Relaxed crystal structures

LaRh5Si3 (Cmcm), relaxed in r2SCAN:
{"group": "Cmcm", "cell": {"a": 3.94, "b": 12.279, "c": 12.169}, "sites": [["La", "4c", 0, 0.1655, 0.25], ["Rh", "4a", 0, 0, 0], ["Rh", "8f", 0, 0.4494, 0.1438], ["Rh", "8f", 0, 0.7987, 0.0721], ["Si", "4c", 0, 0.8912, 0.25], ["Si", "8f", 0, 0.3835, 0.9628]]}
